Relaxed crystal structures

PtSe4 (P21/c), relaxed in rev-vdW-DF2:
{"group": "P2_1/c", "cell": {"a": 6.577, "b": 5.003, "c": 6.807, "beta": 91.33}, "sites": [["Pt", "2a", 0, 0, 0], ["Se", "4e", 0.2102, 0.2148, 0.2717], ["Se", "4e", 0.2883, 0.6688, 0.993]]}

PtAl2Se4 (P-3m1), relaxed in rev-vdW-DF2:
{"group": "P-3m1", "cell": {"a": 3.888, "c": 12.798}, "sites": [["Pt", "1a", 0, 0, 0], ["Se", "2d", "1/3", "2/3", 0.0998], ["Al", "2d", "1/3", "2/3", 0.2888], ["Se", "2d", "2/3", "1/3", 0.3744]]}

PtSeCl (Pmmn), relaxed in rev-vdW-DF2:
{"group": "Pmmn", "origin": 2, "cell": {"a": 3.563, "b": 5.443, "c": 6.902}, "sites": [["Pt", "2b", 0.25, 0.75, 0.1332], ["Se", "2a", 0.25, 0.25, 0.109], ["Cl", "2a", 0.25, 0.25, 0.6251]]}

PtSeI (Pmmn), relaxed in rev-vdW-DF2:
{"group": "Pmmn", "origin": 2, "cell": {"a": 3.804, "b": 5.424, "c": 7.809}, "sites": [["Pt", "2b", 0.25, 0.75, 0.119], ["Se", "2a", 0.25, 0.25, 0.0902], ["I", "2a", 0.25, 0.25, 0.638]]}

PtSeCl (P2/c), no spin, relaxed in rev-vdW-DF2:
{"group": "P2/c", "cell": {"a": 6.859, "b": 6.89, "c": 6.575, "beta": 116.74}, "sites": [["Pt", "2e", 0, 0.1203, 0.25], ["Pt", "2f", 0.5, 0.8798, 0.25], ["Se", "4g", 0.2311, 0.1187, 0.0334], ["Cl", "4g", 0.239, 0.3632, 0.525]]}

PtRhSe2Cl2 (P21/m), relaxed in rev-vdW-DF2:
{"group": "P2_1/m", "cell": {"a": 7.153, "b": 5.182, "c": 7.003, "beta": 90.02}, "sites": [["Pt", "2e", 0.125, 0.75, 0.144], ["Rh", "2e", 0.6258, 0.75, 0.1416], ["Se", "2e", 0.1268, 0.25, 0.0947], ["Se", "2e", 0.6227, 0.25, 0.0938], ["Cl", "2e", 0.3763, 0.75, 0.3776], ["Cl", "2e", 0.874, 0.75, 0.3792]]}

PtRhSe2ICl (P-1), relaxed in rev-vdW-DF2:
{"group": "P-1", "cell": {"a": 7.341, "b": 6.393, "c": 7.796, "alpha": 90.72, "beta": 90.48, "gamma": 54.2}, "sites": [["Rh", "2i", 0.7482, 0.7477, 0.1275], ["Pt", "2i", 0.253, 0.7546, 0.1316], ["Se", "2i", 0.9934, 0.2636, 0.0747], ["Se", "2i", 0.5073, 0.2372, 0.0885], ["I", "2i", 1.0079, 0.7377, 0.3767], ["Cl", "2i", 0.4978, 0.7627, 0.3386]]}

PtRhSe2IF (P-1), relaxed in rev-vdW-DF2:
{"group": "P-1", "cell": {"a": 7.085, "b": 6.285, "c": 8.098, "alpha": 90.96, "beta": 82.51, "gamma": 55.48}, "sites": [["Rh", "2i", 0.7161, 0.7646, 0.1228], ["Pt", "2i", 0.2258, 0.7763, 0.1266], ["Se", "2i", 0.978, 0.274, 0.0709], ["Se", "2i", 0.4837, 0.2542, 0.0959], ["I", "2i", 0.9113, 0.8125, 0.3748], ["F", "2i", 0.4337, 0.8014, 0.2875]]}

Pt3RhSe4I2F2 (P1), relaxed in rev-vdW-DF2:
{"group": "P1", "cell": {"a": 7.085, "b": 6.408, "c": 7.791, "alpha": 90.83, "beta": 83.22, "gamma": 56.29}, "sites": [["Rh", "1a", 0.7161, 0.7646, 0.12], ["Pt", "1a", 0.2733, 0.2413, 0.8808], ["Pt", "1a", 0.2273, 0.7746, 0.1256], ["Pt", "1a", 0.763, 0.2332, 0.8805], ["Se", "1a", 0.9662, 0.2871, 0.0851], ["Se", "1a", 0.0128, 0.7429, 0.9207], ["Se", "1a", 0.4829, 0.2471, 0.1101], ["Se", "1a", 0.5146, 0.7386, 0.8947], ["I", "1a", 0.9158, 0.8124, 0.3809], ["I", "1a", 0.0702, 0.2018, 0.6218], ["F", "1a", 0.4411, 0.7902, 0.2925], ["F", "1a", 0.5557, 0.2041, 0.7104]]}

PdPt2RhSe4I2F2 (P1), relaxed in rev-vdW-DF2:
{"group": "P1", "cell": {"a": 7.059, "b": 6.404, "c": 7.79, "alpha": 91.09, "beta": 83.33, "gamma": 56.36}, "sites": [["Rh", "1a", 0.7161, 0.7646, 0.12], ["Pt", "1a", 0.2715, 0.2403, 0.8835], ["Pd", "1a", 0.2282, 0.7743, 0.1316], ["Pt", "1a", 0.7612, 0.2321, 0.8832], ["Se", "1a", 0.9612, 0.2925, 0.0885], ["Se", "1a", 0.0159, 0.7415, 0.9226], ["Se", "1a", 0.4844, 0.2398, 0.1135], ["Se", "1a", 0.5112, 0.738, 0.8959], ["I", "1a", 0.914, 0.8103, 0.3841], ["I", "1a", 0.0665, 0.204, 0.6236], ["F", "1a", 0.446, 0.7908, 0.2947], ["F", "1a", 0.5557, 0.1992, 0.7126]]}

PtIrSe2IF (P-1), relaxed in rev-vdW-DF2:
{"group": "P-1", "cell": {"a": 7.149, "b": 6.334, "c": 8.009, "alpha": 91.34, "beta": 83.62, "gamma": 55.34}, "sites": [["Ir", "2i", 0.722, 0.7629, 0.1228], ["Pt", "2i", 0.2299, 0.7751, 0.13], ["Se", "2i", 0.9745, 0.2777, 0.0692], ["Se", "2i", 0.4916, 0.2466, 0.0933], ["I", "2i", 0.9242, 0.8033, 0.3776], ["F", "2i", 0.4472, 0.7995, 0.291]]}

PdPt2RhSe4I2F2 (Pm), relaxed in rev-vdW-DF2:
{"group": "Pm", "cell": {"a": 7.134, "b": 5.268, "c": 7.214, "beta": 98.67}, "sites": [["Rh", "1a", 0.253, 0, 0], ["Pd", "1a", 0.7376, 0, -0.0176], ["Se", "1a", 0.0234, 0, 0.2077], ["Se", "1a", 0.9701, 0, 0.752], ["I", "1a", 0.5476, 0, 0.2782], ["F", "1a", 0.4595, 0, 0.8126], ["Pt", "1b", 0.0141, 0.5, 0.2338], ["Pt", "1b", 0.0025, 0.5, 0.7242], ["Se", "1b", 0.2277, 0.5, 0.0061], ["Se", "1b", 0.7656, 0.5, 0.9495], ["I", "1b", 0.2938, 0.5, 0.529], ["F", "1b", 0.8288, 0.5, 0.4492]]}

PdPt2RhSe4I2F2 (Pm), relaxed in rev-vdW-DF2:
{"group": "Pm", "cell": {"a": 7.062, "b": 10.674, "c": 7.324, "beta": 78.27}, "sites": [["Rh", "1a", 0.087, 0, 0.125], ["Pd", "1a", 0.604, 0, 0.1321], ["Pd", "1b", 0.0806, 0.5, 0.1306], ["Rh", "1b", 0.6015, 0.5, 0.1126], ["Se", "2c", 0.6037, 0.2646, 0.0837], ["Se", "2c", 0.0912, 0.2361, 0.1112], ["I", "1a", 0.2866, 0, 0.4074], ["I", "1b", 0.2897, 0.5, 0.4015], ["F", "1a", 0.8107, 0, 0.3089], ["F", "1b", 0.7953, 0.5, 0.3007], ["Pt", "2c", 0.9052, 0.2498, 0.8613], ["Pt", "2c", 0.3891, 0.2499, 0.867], ["Se", "1a", 0.392, 0, 0.911], ["Se", "1b", 0.3801, 0.5, 0.9039], ["Se", "1a", 0.8958, 0, 0.8818], ["Se", "1b", 0.9029, 0.5, 0.8759], ["I", "2c", 0.7022, 0.2579, 0.5848], ["F", "2c", 0.1882, 0.2421, 0.6823]]}
